Relaxed surfaces of GdSc2Cs3O6 (C2/m)

Miller indices refer to the conventional cell with roughly a = 5.9 Å, b = 10.2 Å, c = 7.0 Å, beta = 106.4°. A slab's termination, or an adsorbate's site, needn't be the most stable one. Unless it was free, the lattice is the bulk crystal's, which may come from another functional.

A (001) slab (12 Cs, 4 Gd, 24 O and 8 Sc atoms, net moment 28 μB), relaxed in r2SCAN with the first 18 atoms held:
48
Lattice="5.9159 0 0 0 10.2424 0 0 0 29.9125" pbc="T T F"
O 3.835 0 12.647
O 0.877 5.121 12.647
O 1.041 1.801 12.653
O 3.999 3.32 12.653
O 3.999 6.923 12.653
O 1.041 8.441 12.653
Cs 1.974 0 14.956
Cs 4.932 1.713 14.956
Cs 1.974 3.408 14.956
Cs 4.932 5.121 14.956
Cs 1.974 6.834 14.956
Cs 4.932 8.529 14.956
O 0.112 0 17.266
O 2.906 1.801 17.259
O 5.864 3.32 17.259
O 3.07 5.121 17.266
O 5.864 6.923 17.259
O 2.906 8.441 17.259
Cs 0.182 3.168 8.438
Cs 0.182 7.074 8.438
Cs 3.677 0 8.463
O 2.092 0 10.514
O 4.844 1.775 10.462
O 1.879 3.303 10.528
O 5.109 5.121 10.477
O 1.879 6.939 10.528
O 4.844 8.468 10.462
Gd 2.983 5.121 11.383
Gd 0.008 0 11.519
Sc 2.955 1.723 11.569
Sc 2.955 8.519 11.569
Sc 0.012 3.436 11.676
Sc 0.012 6.807 11.676
Sc 0.977 1.685 18.237
Sc 0.977 8.557 18.237
Sc 3.95 3.398 18.344
Sc 3.95 6.845 18.344
Gd 0.981 5.121 18.394
Gd 3.922 0 18.529
O 1.796 0 19.435
O 5.026 1.818 19.384
O 4.813 5.121 19.398
O 5.026 8.424 19.384
O 2.061 3.347 19.45
O 2.061 6.896 19.45
Cs 3.228 5.121 21.449
Cs 0.807 1.953 21.474
Cs 0.807 8.289 21.474

A (001) slab (6 Cs, 2 Gd, 12 O and 4 Sc atoms, net moment 13.6 μB), relaxed in r2SCAN with the first 9 atoms held:
24
Lattice="5.9141 0 0 -2.9552 5.1228 0 0 0 27.6094" pbc="T T F"
Gd 0 0 11.573
Sc 2.955 1.709 11.573
Sc 0.003 3.414 11.573
O 1.918 3.321 12.647
O 2.081 0.001 12.653
O -1.039 1.803 12.653
Cs 3.938 0.004 14.956
Cs 0.987 1.709 14.956
Cs -1.964 3.414 14.956
Cs 1.973 0.001 8.324
Cs -0.985 1.709 8.324
Cs 1.973 3.415 8.322
O 3.841 0.001 10.394
O 1.038 1.797 10.394
O -1.919 3.327 10.394
O 0.033 0.057 17.03
O 2.952 1.678 17.025
O -0.022 3.395 17.025
Sc 1.943 0.069 18.243
Sc -0.911 1.718 18.243
Gd 1.982 3.432 18.411
O 3.863 0.189 19.022
O -1.767 3.44 19.022
O 0.922 1.596 19.099

A (20-1) slab (24 Cs, 8 Gd, 48 O and 16 Sc atoms, net moment 56 μB), relaxed in r2SCAN:
96
Lattice="8.5433 0 0 -3.7363 16.3964 0 0 0 28.0873" pbc="T T F"
Cs 4.332 7.829 6.936
Cs 0.249 2.016 6.981
Cs 0.47 13.15 6.967
O 6.964 2.779 8.833
O 4.59 5.88 8.8
O 0.708 11.093 8.826
O -1.421 13.97 8.844
O 0.399 0.335 9.054
O 2.834 8.488 9.051
Gd 5.112 3.824 9.775
Sc 1.081 9.312 9.881
Gd -1.14 11.951 9.905
Sc -3.037 14.822 9.891
Sc 7.178 1.066 9.969
Sc 3.032 6.582 9.959
Cs 6.669 7.129 10.545
O 1.024 7.179 10.492
O 3.44 15.36 10.491
Cs 0.169 4.382 10.627
Cs 2.574 12.588 10.608
Cs 0.512 15.324 10.641
O 5.188 1.644 10.657
O 3.031 4.507 10.652
O -0.947 9.785 10.676
O 5.39 12.745 10.686
Cs 2.255 1.682 10.804
Cs 4.611 9.857 10.824
O 1.631 9.843 11.735
O -2.376 15.196 11.747
O 7.759 1.64 11.787
O 5.746 4.309 11.78
O 3.757 6.984 11.772
O -0.415 12.485 11.851
Sc 5.77 2.177 12.62
Sc 3.721 4.921 12.604
Sc -0.367 10.36 12.626
Sc -2.446 13.135 12.641
Gd 1.65 7.647 12.661
Gd 4.064 15.828 12.665
O 3.861 2.89 13.278
O -2.294 11.08 13.287
O 5.798 0.201 13.474
O 1.832 5.504 13.465
O -0.341 8.405 13.484
O 4.225 13.709 13.492
Cs 2.913 0.032 14.044
Cs 0.848 2.784 14.043
Cs -1.186 5.511 14.027
Cs 5.317 8.223 14.037
Cs 3.251 10.99 14.051
Cs 1.211 13.702 14.06
O 6.506 2.615 14.614
O 4.343 5.505 14.595
O 0.366 10.808 14.603
O -1.807 13.709 14.622
O 2.319 8.133 14.8
O 4.707 16.323 14.81
Gd 4.503 3.385 15.422
Sc 2.47 6.078 15.446
Gd -1.625 11.566 15.426
Sc 6.534 0.639 15.468
Sc 0.391 8.853 15.461
Sc 4.847 14.292 15.483
O 0.44 6.728 16.237
O 4.545 1.176 16.3
O 2.4 4.017 16.341
O 4.811 12.229 16.316
O 2.822 14.904 16.307
O -1.606 9.37 16.353
Cs 1.506 1.134 17.284
Cs 3.957 9.356 17.264
O 7.116 1.173 17.43
Cs -0.487 3.889 17.446
O 3.178 6.468 17.401
O 0.971 9.428 17.411
O -3.007 14.706 17.435
Cs 5.994 6.625 17.479
Cs 1.899 12.084 17.542
Cs -0.145 14.831 17.46
O 5.128 3.853 17.596
O -0.999 12.034 17.595
Sc 5.126 1.75 18.118
Sc 5.536 12.631 18.128
Sc 3.061 4.391 18.196
Gd 1.165 7.262 18.182
Sc -1.056 9.901 18.206
Gd 3.456 15.389 18.312
O 3.362 2.482 19.034
O 5.734 10.725 19.036
O 1.446 5.243 19.244
O 5.34 0.038 19.254
O -0.683 8.12 19.261
O 3.978 13.333 19.287
Cs 3.512 0.801 21.106
Cs -0.445 6.063 21.121
Cs 4.236 11.384 21.152

A (130) slab (24 Cs, 8 Gd, 48 O and 16 Sc atoms, net moment 56 μB), relaxed in r2SCAN with the first 30 atoms held:
96
Lattice="7.0468 0 0 -2.0885 19.8822 0 0 0 28.0951" pbc="T T F"
Sc 0 1.76 12.587
Gd 0.826 5.073 12.584
Sc 1.653 8.385 12.582
Sc 2.479 11.701 12.587
Gd 3.306 15.014 12.584
Sc 4.132 18.326 12.582
O 5.474 0.391 13.296
O 0.907 10.332 13.296
O 6.261 3.617 13.459
O 0.08 7.116 13.458
O 1.693 13.558 13.459
O 2.559 17.057 13.458
Cs 3.523 2.638 14.048
Cs 5.176 9.263 14.043
Cs -1.044 12.579 14.048
Cs 0.609 19.204 14.043
Cs 4.35 5.955 14.053
Cs -0.218 15.896 14.053
O 0.786 1.659 14.636
O 2.399 8.102 14.637
O 3.265 11.6 14.636
O 4.878 18.043 14.637
O 1.573 4.885 14.799
O 4.052 14.826 14.799
Gd 6.22 0.204 15.511
Sc 0 3.516 15.509
Sc 0.826 6.833 15.513
Gd 1.653 10.145 15.511
Sc 2.479 13.457 15.509
Sc 3.306 16.774 15.513
Cs 3.567 5.91 6.995
Cs 5.334 12.986 6.999
Cs -0.089 19.37 6.992
O 1.373 1.496 8.839
O 2.922 7.824 8.815
O 3.887 11.592 8.832
O -1.64 17.921 8.79
O 2.227 4.75 9.004
O 4.703 14.631 9.012
Gd 6.978 0.015 9.844
Sc 0.961 3.297 9.836
Gd 2.557 9.92 9.752
Sc 4.245 16.515 9.835
Sc 1.698 6.594 9.915
Sc 3.37 13.257 9.917
O 0.065 5.261 10.442
O 2.555 15.212 10.444
O 6.317 2.065 10.619
O 0.892 8.5 10.608
O 1.752 11.957 10.597
Cs 0.682 17.411 10.634
O 3.331 18.401 10.621
Cs 4.46 4.169 10.734
Cs 5.249 7.487 10.657
Cs -0.122 14.114 10.748
Cs 3.563 0.876 10.781
Cs -0.942 10.8 10.758
O 1.633 3.025 11.707
O 4.976 16.445 11.703
O 2.48 6.515 11.753
O 3.256 9.749 11.795
O 4.09 12.962 11.757
O -1.34 19.694 11.832
O 5.436 2.255 16.338
O 6.27 5.469 16.3
O -0.001 8.703 16.342
O 1.731 15.405 16.263
O 0.846 12.193 16.388
O 2.462 18.655 16.392
Cs 2.601 1.104 17.347
Cs 3.421 4.418 17.338
Cs -1.084 14.342 17.314
Cs 4.277 7.731 17.438
Cs 5.066 11.049 17.362
O 0.727 3.261 17.498
O 1.587 6.717 17.488
O 3.209 13.153 17.476
O 4.107 16.698 17.474
Cs -0.292 17.688 17.461
O 6.971 0.006 17.652
O 2.414 9.957 17.653
Sc 6.156 1.96 18.179
Sc 0.781 8.624 18.18
Gd -0.078 5.297 18.343
Sc 1.518 11.92 18.26
Gd 2.548 15.202 18.252
Sc 3.193 18.585 18.26
O 4.823 0.586 19.083
O 0.252 10.468 19.092
O 5.639 3.626 19.263
O -0.443 7.393 19.28
O 1.106 13.722 19.256
O 2.031 17.179 19.305
Cs 4.192 2.232 21.096
Cs 5.959 9.308 21.1
Cs 0.48 15.73 21.103
